Relaxed point defects in Ba4K4HfSn3Bi4O24 (Fmmm)

Each is one defect in a periodic cell, named by the atoms that it adds and removes. Nearby atoms may have rearranged, and its site needn't be the most stable one. Unless it was free, the lattice is the bulk crystal's, which may come from another functional.

One Bi vacancy (Ba8Bi7Hf2K8O48Sn6), relaxed in r2SCAN:
79
Lattice="-5.882 0 -8.3244 0 0 16.6489 0 11.7534 0" pbc="T T T"
O -4.24 1.532 -4.16
O -4.24 10.221 -4.16
O -4.349 4.465 -4.15
O -4.349 7.289 -4.15
Ba -3.192 0 -2.2
O -2.922 2.973 -2.086
Ba -2.94 5.877 -2.073
O -2.922 8.781 -2.086
O -4.37 1.43 0.035
O -1.492 1.444 -0.028
Bi -2.937 2.94 -0.001
O -4.376 4.463 0.004
O -1.505 4.489 -0.019
Sn 0 5.877 0.005
O -4.376 7.291 0.004
O -1.505 7.264 -0.019
Bi -2.937 8.813 -0.001
O -4.37 10.323 0.035
O -1.492 10.309 -0.028
O 0 0 1.903
O -2.929 2.991 2.08
Ba -2.904 5.877 2.065
O 0 5.877 2.067
O -2.929 8.762 2.08
Ba -2.707 0 2.197
K 0 2.783 2.246
K 0 8.97 2.246
O -4.371 1.446 4.137
O -4.36 4.45 4.15
O -4.36 7.304 4.15
O -4.371 10.307 4.137
O -1.642 1.532 4.164
Sn -2.981 2.978 4.158
O -1.533 4.465 4.175
Bi 0 5.877 4.165
O -1.533 7.289 4.175
Sn -2.981 8.775 4.158
O -1.642 10.221 4.164
Ba -2.69 0 6.125
K 0 2.768 6.087
K 0 8.985 6.087
O -2.96 2.973 6.239
O -2.96 8.781 6.239
Ba -2.942 5.877 6.252
O 0 5.877 6.259
O 0 0 6.445
O -4.39 1.444 8.296
Bi -2.945 2.94 8.323
O -4.377 4.489 8.305
O -1.506 4.463 8.328
Hf 0 5.877 8.307
O -4.377 7.264 8.305
O -1.506 7.291 8.328
Bi -2.945 8.813 8.323
O -4.39 10.309 8.296
Sn 0 0 8.419
O -1.512 1.43 8.359
O -1.512 10.323 8.359
O 0 0 10.406
K 0 2.919 10.379
O -2.953 2.991 10.405
Ba -2.978 5.877 10.39
O 0 5.877 10.404
O -2.953 8.762 10.405
K 0 8.835 10.379
Ba -3.175 0 10.522
Bi 0 0 12.474
O -1.511 1.446 12.462
Sn -2.901 2.978 12.482
O -1.522 4.45 12.474
Bi 0 5.877 12.477
O -1.522 7.304 12.474
Sn -2.901 8.775 12.482
O -1.511 10.307 12.462
O 0 0 14.517
K 0 2.942 14.579
O 0 5.877 14.556
K 0 8.812 14.579
Hf 0 0 16.562
